Relaxed structures: Pnma CuSbS2(001) on P63/mmc YCuO2(11-20)

3 cells of CuSbS2(001) on 1 of YCuO2(11-20), with [100] along [1-100]; the film is strained by +0.9% and +0.4% in the plane and −0.4% along its normal. The learned potential PET-MAD placed the film on the substrate, for up to three pairs of terminations. DFT then relaxed up to 6 Å on each side of the interface, with the rest of the substrate held and the rest of the film rigid, and the same atoms of each slab alone.

The interface (46 Cu, 44 O, 48 S, 24 Sb and 22 Y atoms), relaxed in r2SCAN+rVV10:
184
Lattice="6.0948 0 0 0 11.3472 0 0 0 60.48" pbc="T T F"
O 4.213 1.042 7.13
O 4.219 4.618 7.14
O 1.883 6.714 7.132
O 1.874 10.29 7.143
Cu 4.247 2.83 7.236
Y 6.092 5.678 7.196
Cu 1.859 8.502 7.239
Y 6.092 11.343 7.199
Y 3.046 0 8.699
Y 3.046 5.668 8.699
O 0.992 1.038 8.797
Cu 0.941 2.838 8.837
O 0.99 4.637 8.797
O 5.099 6.71 8.798
Cu 5.145 8.509 8.842
O 5.1 10.308 8.802
O 4.061 1.022 10.545
Cu 4.072 2.836 10.53
O 4.062 4.65 10.548
O 2.033 6.694 10.545
Cu 2.027 8.509 10.529
O 2.033 10.323 10.546
Y 0 0.001 10.591
Y 6.094 5.674 10.59
Y 3.047 0 12.308
O 1.016 1.024 12.308
Cu 1.016 2.837 12.308
O 1.016 4.649 12.308
Y 3.047 5.674 12.308
O 5.079 6.698 12.308
Cu 5.079 8.51 12.308
O 5.079 10.323 12.308
Y 0 0 14.067
O 4.063 1.024 14.067
Cu 4.063 2.837 14.067
O 4.063 4.649 14.067
Y 0 5.674 14.067
O 2.032 6.698 14.067
Cu 2.032 8.51 14.067
O 2.032 10.323 14.067
Y 3.047 0 15.827
O 1.016 1.024 15.827
Cu 1.016 2.837 15.827
O 1.016 4.649 15.827
Y 3.047 5.674 15.827
O 5.079 6.698 15.827
Cu 5.079 8.51 15.827
O 5.079 10.323 15.827
Y 0 0 17.586
O 4.063 1.024 17.586
Cu 4.063 2.837 17.586
O 4.063 4.649 17.586
Y 0 5.674 17.586
O 2.032 6.698 17.586
Cu 2.032 8.51 17.586
O 2.032 10.323 17.586
Y 3.047 0 19.345
O 1.016 1.024 19.345
Cu 1.016 2.837 19.345
O 1.016 4.649 19.345
Y 3.047 5.674 19.345
O 5.079 6.698 19.345
Cu 5.079 8.51 19.345
O 5.079 10.323 19.345
O 4.082 1.027 21.088
Cu 4.09 2.839 21.136
O 4.077 4.651 21.086
Y 6.093 5.694 21.091
O 2.026 6.708 21.085
Cu 2.013 8.513 21.13
O 2.032 10.318 21.096
Y 0.003 11.328 21.111
Cu 0.958 2.835 22.828
Y 3.054 0.038 22.866
O 0.986 1.042 22.884
O 0.986 4.63 22.858
Y 3.04 5.653 22.869
O 5.096 6.72 22.909
Cu 5.16 8.526 22.913
O 5.113 10.33 22.94
Cu 4.148 2.82 24.304
Cu 1.823 8.508 24.308
O 4.125 4.61 24.443
O 1.868 6.731 24.414
O 1.877 10.308 24.425
O 4.098 1.021 24.498
Y 6.045 0.135 24.635
Y 6.042 5.582 24.556
Sb 2.801 10.064 26.519
Sb 2.877 6.381 26.696
S 0.354 2.49 26.782
Sb 2.834 2.575 26.757
S 0.411 10.129 27.133
S 0.462 6.26 27.233
Cu 5.725 0.729 28.128
Cu 5.728 4.286 28.111
Cu 5.696 8.211 28.107
S 3.461 0.666 28.273
S 3.474 4.435 28.345
S 3.447 8.226 28.332
S 0.363 0.642 30.304
S 0.358 4.37 30.311
S 0.349 8.187 30.322
Cu 2.643 0.654 30.385
Cu 2.624 4.426 30.438
Cu 2.62 8.211 30.429
S 3.407 2.538 31.475
S 3.407 6.32 31.475
S 3.407 10.102 31.475
Sb 5.819 2.49 31.963
Sb 5.819 6.272 31.963
Sb 5.819 10.054 31.963
Sb 2.459 0.736 33.783
Sb 2.459 4.518 33.783
Sb 2.459 8.3 33.783
S 4.875 0.676 34.269
S 4.875 4.459 34.269
S 4.875 8.241 34.269
Cu 5.641 2.566 35.341
Cu 5.641 6.348 35.341
Cu 5.641 10.13 35.341
S 1.83 2.595 35.43
S 1.83 6.378 35.43
S 1.83 10.16 35.43
S 4.878 2.592 37.494
S 4.878 6.375 37.494
S 4.878 10.157 37.494
Cu 2.593 2.565 37.581
Cu 2.593 6.348 37.581
Cu 2.593 10.13 37.581
S 1.827 0.677 38.651
S 1.827 4.459 38.651
S 1.827 8.242 38.651
Sb 5.508 0.73 39.141
Sb 5.508 4.512 39.141
Sb 5.508 8.294 39.141
Sb 2.775 2.488 40.961
Sb 2.775 6.27 40.961
Sb 2.775 10.053 40.961
S 0.361 2.54 41.45
S 0.361 6.322 41.45
S 0.361 10.105 41.45
Cu 5.684 0.652 42.518
Cu 5.684 4.435 42.518
Cu 5.684 8.217 42.518
S 3.402 0.628 42.609
S 3.402 4.41 42.609
S 3.402 8.193 42.609
S 0.353 0.629 44.671
S 0.353 4.412 44.671
S 0.353 8.194 44.671
Cu 2.634 0.648 44.762
Cu 2.634 4.431 44.762
Cu 2.634 8.213 44.762
S 3.407 2.538 45.83
S 3.407 6.32 45.83
S 3.407 10.102 45.83
Sb 5.819 2.49 46.318
Sb 5.819 6.272 46.318
Sb 5.819 10.054 46.318
Sb 2.459 0.736 48.138
Sb 2.459 4.518 48.138
Sb 2.459 8.3 48.138
S 4.875 0.676 48.624
S 4.875 4.459 48.624
S 4.875 8.241 48.624
Cu 5.638 2.564 49.67
Cu 5.638 6.347 49.67
Cu 5.638 10.129 49.67
S 1.828 2.601 49.769
S 1.828 6.383 49.769
S 1.828 10.166 49.769
S 4.851 2.582 51.805
S 4.851 6.364 51.805
S 4.851 10.146 51.805
Cu 2.584 2.575 51.929
Cu 2.584 6.358 51.929
Cu 2.584 10.14 51.929
S 1.854 0.684 52.98
S 1.854 4.466 52.98
S 1.854 8.249 52.98
Sb 5.62 0.691 53.368
Sb 5.62 4.474 53.368
Sb 5.62 8.256 53.368

The strained slab of Pnma CuSbS2(001) alone (24 Cu, 48 S and 24 Sb atoms), relaxed in r2SCAN+rVV10:
96
Lattice="6.0948 0 0 0 11.3472 0 0 0 40.32" pbc="T T F"
Sb 2.667 2.542 6.831
Sb 2.666 6.324 6.832
Sb 2.667 10.107 6.831
S 0.338 2.542 7.233
S 0.338 6.324 7.233
S 0.338 10.107 7.233
Cu 5.717 0.652 8.277
Cu 5.717 4.435 8.277
Cu 5.717 8.217 8.277
S 3.453 0.651 8.376
S 3.453 4.433 8.376
S 3.453 8.216 8.376
S 0.357 0.626 10.432
S 0.357 4.408 10.432
S 0.357 8.191 10.432
Cu 2.642 0.653 10.501
Cu 2.642 4.435 10.501
Cu 2.642 8.218 10.501
S 3.411 2.543 11.583
S 3.411 6.326 11.583
S 3.411 10.108 11.583
Sb 5.823 2.495 12.071
Sb 5.823 6.278 12.071
Sb 5.823 10.06 12.071
Sb 2.463 0.741 13.891
Sb 2.463 4.524 13.891
Sb 2.463 8.306 13.891
S 4.879 0.682 14.377
S 4.879 4.465 14.377
S 4.879 8.247 14.377
Cu 5.646 2.571 15.448
Cu 5.646 6.354 15.448
Cu 5.646 10.136 15.448
S 1.835 2.601 15.538
S 1.835 6.384 15.538
S 1.835 10.166 15.538
S 4.883 2.598 17.602
S 4.883 6.38 17.602
S 4.883 10.163 17.602
Cu 2.597 2.571 17.689
Cu 2.597 6.353 17.689
Cu 2.597 10.136 17.689
S 1.831 0.683 18.759
S 1.831 4.465 18.759
S 1.831 8.247 18.759
Sb 5.512 0.735 19.249
Sb 5.512 4.518 19.249
Sb 5.512 8.3 19.249
Sb 2.779 2.494 21.069
Sb 2.779 6.276 21.069
Sb 2.779 10.058 21.069
S 0.366 2.546 21.558
S 0.366 6.328 21.558
S 0.366 10.11 21.558
Cu 5.688 0.658 22.626
Cu 5.688 4.441 22.626
Cu 5.688 8.223 22.626
S 3.406 0.634 22.717
S 3.406 4.416 22.717
S 3.406 8.198 22.717
S 0.357 0.635 24.779
S 0.357 4.417 24.779
S 0.357 8.2 24.779
Cu 2.639 0.654 24.87
Cu 2.639 4.437 24.87
Cu 2.639 8.219 24.87
S 3.411 2.543 25.938
S 3.411 6.326 25.938
S 3.411 10.108 25.938
Sb 5.823 2.495 26.426
Sb 5.823 6.278 26.426
Sb 5.823 10.06 26.426
Sb 2.463 0.741 28.246
Sb 2.463 4.524 28.246
Sb 2.463 8.306 28.246
S 4.879 0.682 28.732
S 4.879 4.465 28.732
S 4.879 8.247 28.732
Cu 5.642 2.57 29.778
Cu 5.642 6.352 29.778
Cu 5.642 10.135 29.778
S 1.833 2.607 29.877
S 1.833 6.389 29.877
S 1.833 10.171 29.877
S 4.855 2.587 31.913
S 4.855 6.37 31.913
S 4.855 10.152 31.913
Cu 2.588 2.581 32.037
Cu 2.588 6.364 32.037
Cu 2.588 10.146 32.037
S 1.858 0.69 33.087
S 1.858 4.472 33.087
S 1.858 8.254 33.087
Sb 5.624 0.697 33.476
Sb 5.624 4.479 33.476
Sb 5.624 8.262 33.476

The interface (46 Cu, 44 O, 48 S, 24 Sb and 22 Y atoms), relaxed in r2SCAN+rVV10:
184
Lattice="6.0948 0 0 0 11.3472 0 0 0 60.48" pbc="T T F"
O 4.213 1.042 7.145
O 1.883 6.714 7.147
O 4.219 4.618 7.155
Y 6.092 5.678 7.211
O 1.874 10.29 7.158
Y 6.092 11.343 7.214
Cu 4.247 2.83 7.251
Cu 1.859 8.502 7.254
Y 3.046 0 8.713
Y 3.046 5.668 8.714
O 0.992 1.038 8.811
O 0.99 4.637 8.812
O 5.099 6.71 8.813
O 5.1 10.308 8.817
Cu 0.941 2.838 8.852
Cu 5.145 8.509 8.857
Cu 4.072 2.836 10.545
Cu 2.027 8.509 10.544
Y 0 0.001 10.606
O 4.061 1.022 10.56
O 4.062 4.65 10.563
Y 6.094 5.674 10.605
O 2.033 6.694 10.56
O 2.033 10.323 10.561
Y 3.047 0 12.323
O 1.016 1.024 12.323
Cu 1.016 2.837 12.323
O 1.016 4.649 12.323
Y 3.047 5.674 12.323
O 5.079 6.698 12.323
Cu 5.079 8.51 12.323
O 5.079 10.323 12.323
Y 0 0 14.082
O 4.063 1.024 14.082
Cu 4.063 2.837 14.082
O 4.063 4.649 14.082
Y 0 5.674 14.082
O 2.032 6.698 14.082
Cu 2.032 8.51 14.082
O 2.032 10.323 14.082
Y 3.047 0 15.842
O 1.016 1.024 15.842
Cu 1.016 2.837 15.842
O 1.016 4.649 15.842
Y 3.047 5.674 15.842
O 5.079 6.698 15.842
Cu 5.079 8.51 15.842
O 5.079 10.323 15.842
Y 0 0 17.601
O 4.063 1.024 17.601
Cu 4.063 2.837 17.601
O 4.063 4.649 17.601
Y 0 5.674 17.601
O 2.032 6.698 17.601
Cu 2.032 8.51 17.601
O 2.032 10.323 17.601
Y 3.047 0 19.36
O 1.016 1.024 19.36
Cu 1.016 2.837 19.36
O 1.016 4.649 19.36
Y 3.047 5.674 19.36
O 5.079 6.698 19.36
Cu 5.079 8.51 19.36
O 5.079 10.323 19.36
O 4.084 1.037 21.086
Cu 4.113 2.836 21.112
O 4.085 4.636 21.086
Y 0.004 5.687 21.105
O 2.044 6.687 21.13
O 2.043 10.332 21.129
Y 0.003 11.334 21.105
Cu 2.057 8.51 21.194
Cu 5.008 8.511 22.82
Y 3.034 0.099 22.913
O 0.927 1.036 22.92
Cu 0.844 2.838 22.904
O 0.926 4.639 22.921
Y 3.035 5.571 22.913
O 5.04 6.715 22.853
O 5.04 10.307 22.854
Cu 2.018 8.509 24.251
Cu 4.289 2.837 24.424
O 1.954 6.725 24.37
O 1.949 10.294 24.368
O 4.245 1.051 24.564
O 4.25 4.623 24.564
Y 0.01 5.837 24.554
Y 0.009 11.189 24.553
Cu 3.806 1.165 26.524
Cu 3.805 4.511 26.523
S 1.571 1.017 26.707
S 1.571 4.656 26.707
S 1.619 8.51 26.764
S 4.763 6.514 27.344
Cu 3.813 8.511 27.267
S 4.763 10.508 27.341
S 4.587 2.838 27.898
Sb 0.931 6.609 28.31
Sb 0.931 10.414 28.309
Sb 0.917 2.838 28.353
Sb 3.657 0.997 30.097
Sb 3.657 4.703 30.1
Sb 3.625 8.524 30.204
S 6.028 8.501 30.614
S 6.016 0.927 30.67
S 6.018 4.727 30.671
Cu 0.692 2.82 31.688
Cu 0.692 6.603 31.688
Cu 0.692 10.385 31.688
S 2.975 2.85 31.777
S 2.975 6.632 31.777
S 2.975 10.415 31.777
S 6.023 2.847 33.841
S 6.023 6.629 33.841
S 6.023 10.412 33.841
Cu 3.738 2.82 33.928
Cu 3.738 6.602 33.928
Cu 3.738 10.385 33.928
S 2.972 0.931 34.998
S 2.972 4.714 34.998
S 2.972 8.496 34.998
Sb 0.558 0.984 35.488
Sb 0.558 4.767 35.488
Sb 0.558 8.549 35.488
Sb 3.919 2.742 37.308
Sb 3.919 6.525 37.308
Sb 3.919 10.307 37.308
S 1.506 2.794 37.797
S 1.506 6.577 37.797
S 1.506 10.359 37.797
Cu 0.734 0.907 38.865
Cu 0.734 4.689 38.865
Cu 0.734 8.472 38.865
S 4.547 0.882 38.956
S 4.547 4.665 38.956
S 4.547 8.447 38.956
S 1.498 0.884 41.018
S 1.498 4.666 41.018
S 1.498 8.449 41.018
Cu 3.779 0.903 41.109
Cu 3.779 4.686 41.109
Cu 3.779 8.468 41.109
S 4.552 2.792 42.177
S 4.552 6.574 42.177
S 4.552 10.357 42.177
Sb 0.869 2.744 42.665
Sb 0.869 6.527 42.665
Sb 0.869 10.309 42.665
Sb 3.604 0.99 44.485
Sb 3.604 4.772 44.485
Sb 3.604 8.555 44.485
S 6.02 0.931 44.971
S 6.02 4.713 44.971
S 6.02 8.496 44.971
Cu 0.692 2.82 46.043
Cu 0.692 6.603 46.043
Cu 0.692 10.385 46.043
S 2.975 2.85 46.132
S 2.975 6.632 46.132
S 2.975 10.415 46.132
S 6.023 2.847 48.196
S 6.023 6.629 48.196
S 6.023 10.412 48.196
Cu 3.738 2.82 48.283
Cu 3.738 6.602 48.283
Cu 3.738 10.385 48.283
S 3.008 0.934 49.329
S 3.008 4.717 49.329
S 3.008 8.499 49.329
Sb 0.618 0.955 49.797
Sb 0.618 4.737 49.797
Sb 0.618 8.52 49.797
Sb 4.04 2.84 51.764
Sb 4.04 6.622 51.764
Sb 4.04 10.405 51.764
S 1.679 2.829 52.379
S 1.679 6.611 52.379
S 1.679 10.394 52.379
Cu 0.625 0.936 52.69
Cu 0.625 4.719 52.69
Cu 0.625 8.501 52.69
S 4.621 0.948 53.385
S 4.621 4.73 53.385
S 4.621 8.513 53.385

The strained slab of Pnma CuSbS2(001) alone (24 Cu, 48 S and 24 Sb atoms), relaxed in r2SCAN+rVV10:
96
Lattice="6.0948 0 0 0 11.3472 0 0 0 40.32" pbc="T T F"
S 1.478 0.949 6.741
S 1.477 4.727 6.741
S 1.48 8.51 6.741
Cu 3.587 0.942 7.417
Cu 3.587 4.722 7.413
Cu 3.587 8.504 7.422
S 4.621 2.834 7.782
S 4.623 6.614 7.764
S 4.625 10.399 7.755
Sb 0.895 10.403 8.349
Sb 0.899 2.839 8.354
Sb 0.896 6.62 8.351
Sb 3.618 0.959 10.336
Sb 3.619 4.741 10.335
Sb 3.618 8.523 10.337
S 6.01 0.935 10.786
S 6.01 4.719 10.786
S 6.01 8.501 10.785
Cu 0.643 2.82 11.86
S 2.927 2.85 11.95
Cu 0.643 6.603 11.86
S 2.927 6.633 11.95
Cu 0.643 10.385 11.86
S 2.927 10.415 11.95
S 5.975 2.847 14.014
S 5.975 6.63 14.014
S 5.975 10.412 14.014
Cu 3.689 2.82 14.101
Cu 3.689 6.602 14.101
Cu 3.689 10.385 14.101
S 2.923 0.932 15.171
S 2.923 4.714 15.171
S 2.923 8.496 15.171
Sb 0.509 0.984 15.66
Sb 0.509 4.767 15.66
Sb 0.509 8.549 15.66
Sb 3.871 2.743 17.48
Sb 3.871 6.525 17.48
Sb 3.871 10.307 17.48
S 1.458 2.795 17.97
S 1.458 6.577 17.97
S 1.458 10.359 17.97
Cu 0.685 0.907 19.038
Cu 0.685 4.69 19.038
Cu 0.685 8.472 19.038
S 4.498 0.883 19.128
S 4.498 4.665 19.128
S 4.498 8.447 19.128
S 1.449 0.884 21.191
S 1.449 4.666 21.191
S 1.449 8.449 21.191
Cu 3.731 0.903 21.282
Cu 3.731 4.686 21.282
Cu 3.731 8.468 21.282
S 4.503 2.792 22.35
S 4.503 6.575 22.35
S 4.503 10.357 22.35
Sb 0.821 2.744 22.837
Sb 0.821 6.527 22.837
Sb 0.821 10.309 22.837
Sb 3.555 0.99 24.657
Sb 3.555 4.773 24.657
Sb 3.555 8.555 24.657
S 5.971 0.931 25.144
S 5.971 4.713 25.144
S 5.971 8.496 25.144
Cu 0.643 2.82 26.215
Cu 0.643 6.603 26.215
Cu 0.643 10.385 26.215
S 2.927 2.85 26.305
S 2.927 6.633 26.305
S 2.927 10.415 26.305
S 5.975 2.847 28.369
S 5.975 6.63 28.369
S 5.975 10.412 28.369
Cu 3.689 2.82 28.456
Cu 3.689 6.602 28.456
Cu 3.689 10.385 28.456
S 2.959 0.935 29.501
S 2.959 4.717 29.501
S 2.959 8.499 29.501
Sb 0.569 0.955 29.969
Sb 0.569 4.737 29.969
Sb 0.569 8.52 29.969
Sb 3.991 2.84 31.937
Sb 3.991 6.622 31.937
Sb 3.991 10.405 31.937
S 1.63 2.829 32.551
S 1.63 6.611 32.551
S 1.63 10.394 32.551
Cu 0.576 0.937 32.863
Cu 0.576 4.719 32.863
Cu 0.576 8.501 32.863
S 4.572 0.948 33.557
S 4.572 4.731 33.557
S 4.572 8.513 33.557
